Relaxed structures from a DFT study of these cases:
- Al in place of one Mo atom 0.1 Å below the Mo/Si-terminated tetragonal MoSi2(110) surface
- Al in place of one Mo atom 2.3 Å below the Mo/Si-terminated tetragonal MoSi2(110) surface
- Al in place of one Mo atom 4.6 Å below the Mo/Si-terminated tetragonal MoSi2(110) surface

They can include metastable forms, forms that only their symmetry keeps from distorting, and reference structures, such as a clean host or a free molecule. Many lattices were held, and may come from another functional. Learned potentials proposed many of the starting structures, and made any amorphous part.

A slab (18 Mo and 36 Si atoms), relaxed in rev-vdW-DF2 with the first 18 atoms held:
54
Lattice="7.8727 0 0 -3.9298 6.8142 0 0 0 24.9" pbc="T T F"
Si -0.647 1.121 5.5
Mo 1.969 1.136 5.5
Si 4.585 1.15 5.5
Mo -1.965 3.407 5.5
Si 0.651 3.421 5.5
Si 3.292 3.393 5.5
Si -3.283 5.693 5.5
Si -0.642 5.664 5.5
Mo 1.974 5.678 5.5
Mo 0 0 7.773
Si 2.616 0.014 7.773
Si -1.318 2.286 7.773
Si 1.322 2.257 7.773
Mo 3.938 2.271 7.773
Si -2.612 4.529 7.773
Mo 0.004 4.543 7.773
Si 2.62 4.557 7.773
Si 1.327 6.8 7.773
Mo 1.97 1.136 10.04
Mo -1.964 3.408 10.04
Mo 1.974 5.679 10.04
Si -0.649 1.126 10.051
Si 4.588 1.146 10.051
Si 0.654 3.418 10.051
Si 3.29 3.397 10.051
Si -3.28 5.689 10.051
Si -0.644 5.669 10.051
Mo 0.001 0.001 12.312
Si 2.621 0.009 12.326
Si -1.313 2.28 12.327
Si 1.319 2.265 12.326
Mo 3.939 2.272 12.312
Si -2.615 4.537 12.326
Mo 0.005 4.544 12.312
Si 2.625 4.551 12.327
Si 1.324 6.808 12.326
Si -0.645 1.12 14.621
Mo 1.969 1.137 14.569
Si 4.584 1.154 14.621
Mo -1.965 3.408 14.569
Si 0.65 3.426 14.621
Si 3.294 3.391 14.621
Si -3.284 5.697 14.621
Si -0.64 5.663 14.62
Mo 1.974 5.68 14.569
Mo -0.001 0.002 16.777
Mo 3.938 2.273 16.778
Mo 0.004 4.544 16.777
Si 2.605 0.034 16.879
Si 1.333 2.241 16.879
Si -1.329 2.305 16.879
Si -2.601 4.512 16.88
Si 2.61 4.577 16.879
Si 1.337 6.784 16.88

A slab (1 Al, 17 Mo and 36 Si atoms), relaxed in rev-vdW-DF2 with the first 18 atoms held:
54
Lattice="7.8727 0 0 -3.9298 6.8142 0 0 0 24.9" pbc="T T F"
Si -0.647 1.121 5.5
Mo 1.969 1.136 5.5
Si 4.585 1.15 5.5
Mo -1.965 3.407 5.5
Si 0.651 3.421 5.5
Si 3.292 3.393 5.5
Si -3.283 5.693 5.5
Si -0.642 5.664 5.5
Mo 1.974 5.678 5.5
Mo 0 0 7.773
Si 2.616 0.014 7.773
Si -1.318 2.286 7.773
Si 1.322 2.257 7.773
Mo 3.938 2.271 7.773
Si -2.612 4.529 7.773
Mo 0.004 4.543 7.773
Si 2.62 4.557 7.773
Si 1.327 6.8 7.773
Si -0.645 1.123 10.047
Mo 1.968 1.135 10.046
Si 4.587 1.146 10.035
Mo -1.964 3.407 10.046
Si 0.649 3.419 10.047
Si 3.289 3.397 10.035
Si -3.281 5.693 10.047
Si -0.645 5.664 10.047
Mo 1.973 5.678 10.044
Mo 0.011 0.006 12.333
Si 2.62 0.008 12.318
Si 1.32 2.263 12.318
Mo 3.938 2.271 12.299
Si 6.556 2.279 12.318
Mo -0.008 4.536 12.333
Si 5.256 4.534 12.318
Si 2.619 4.558 12.31
Si 1.327 6.798 12.31
Si 4.597 1.128 14.519
Si 3.279 3.413 14.519
Si -0.642 1.126 14.623
Mo 1.991 1.148 14.598
Si 0.645 3.416 14.623
Mo 5.884 3.393 14.598
Si -3.277 5.694 14.623
Si -0.65 5.662 14.623
Mo 1.973 5.678 14.576
Al 3.938 2.271 16.769
Mo 0.008 4.545 16.762
Mo 3.937 6.811 16.762
Si 1.247 2.211 16.915
Si -1.244 2.33 16.915
Si -2.536 4.57 16.916
Si 2.602 4.587 16.878
Si -1.392 6.786 16.915
Si 1.343 6.769 16.879

A slab (1 Al, 17 Mo and 36 Si atoms), relaxed in rev-vdW-DF2 with the first 18 atoms held:
54
Lattice="7.8727 0 0 -3.9298 6.8142 0 0 0 24.9" pbc="T T F"
Si -0.647 1.121 5.5
Mo 1.969 1.136 5.5
Si 4.585 1.15 5.5
Mo -1.965 3.407 5.5
Si 0.651 3.421 5.5
Si 3.292 3.393 5.5
Si -3.283 5.693 5.5
Si -0.642 5.664 5.5
Mo 1.974 5.678 5.5
Mo 0 0 7.773
Si 2.616 0.014 7.773
Si -1.318 2.286 7.773
Si 1.322 2.257 7.773
Mo 3.938 2.271 7.773
Si -2.612 4.529 7.773
Mo 0.004 4.543 7.773
Si 2.62 4.557 7.773
Si 1.327 6.8 7.773
Mo 1.975 1.139 10.045
Si 4.593 1.149 10.039
Mo -1.965 3.407 10.034
Si 0.648 3.414 10.039
Si 3.295 3.4 10.039
Si -0.65 5.665 10.039
Mo 1.968 5.675 10.045
Si -0.647 1.122 10.061
Si -3.283 5.692 10.061
Mo 0 0 12.327
Si 5.251 0.002 12.312
Si -1.327 2.302 12.343
Si 1.311 2.27 12.312
Mo 3.934 2.269 12.298
Si -2.602 4.512 12.342
Mo 0.009 4.545 12.298
Si 2.632 4.544 12.311
Si -1.308 6.812 12.311
Mo 1.958 1.129 14.547
Mo 1.984 5.685 14.547
Si -0.632 1.095 14.65
Si 4.549 1.117 14.594
Si 0.697 3.436 14.595
Si 3.246 3.378 14.594
Si -3.298 5.719 14.65
Si -0.607 5.696 14.595
Al -1.965 3.407 14.929
Mo 3.994 2.304 16.713
Mo -0.052 4.51 16.713
Mo 0 0 16.81
Si 2.609 0.038 16.904
Si 1.34 2.239 16.904
Si 2.602 4.575 16.904
Si 1.333 6.775 16.904
Si -1.305 2.263 17.274
Si -2.625 4.551 17.274

A slab (1 Al, 17 Mo and 36 Si atoms), relaxed in rev-vdW-DF2 with the first 18 atoms held:
54
Lattice="7.8727 0 0 -3.9298 6.8142 0 0 0 24.9" pbc="T T F"
Si -0.647 1.121 5.5
Mo 1.969 1.136 5.5
Si 4.585 1.15 5.5
Mo -1.965 3.407 5.5
Si 0.651 3.421 5.5
Si 3.292 3.393 5.5
Si -3.283 5.693 5.5
Si -0.642 5.664 5.5
Mo 1.974 5.678 5.5
Mo 0 0 7.773
Si 2.616 0.014 7.773
Si -1.318 2.286 7.773
Si 1.322 2.257 7.773
Mo 3.938 2.271 7.773
Si -2.612 4.529 7.773
Mo 0.004 4.543 7.773
Si 2.62 4.557 7.773
Si 1.327 6.8 7.773
Si 7.218 1.127 10.049
Si 4.584 1.152 10
Si 0.659 3.416 10.049
Si 3.293 3.39 9.999
Si -0.643 5.674 10.049
Si 4.591 5.683 10.049
Mo 1.975 1.139 10.056
Mo 5.902 3.403 10.056
Mo 1.974 5.678 10.056
Si 1.27 2.235 12.334
Si -1.267 2.307 12.334
Mo 0.015 4.549 12.316
Si -2.567 4.562 12.334
Si 2.609 4.576 12.347
Si -1.359 6.794 12.334
Si 1.338 6.781 12.348
Mo 3.932 6.808 12.316
Al 3.937 2.271 12.457
Si -0.644 1.126 14.642
Mo 1.997 1.152 14.56
Si 0.648 3.417 14.642
Mo 5.88 3.391 14.56
Si -3.277 5.693 14.642
Si -0.648 5.664 14.642
Mo 1.973 5.679 14.584
Si 4.593 1.136 14.781
Si 3.283 3.408 14.782
Mo 0.026 0.016 16.759
Mo -0.023 4.528 16.759
Mo 3.938 2.272 16.856
Si 2.603 0.028 16.951
Si 1.328 2.239 16.952
Si -1.324 2.304 16.95
Si -2.599 4.515 16.952
Si 2.596 4.599 16.959
Si 1.35 6.76 16.958
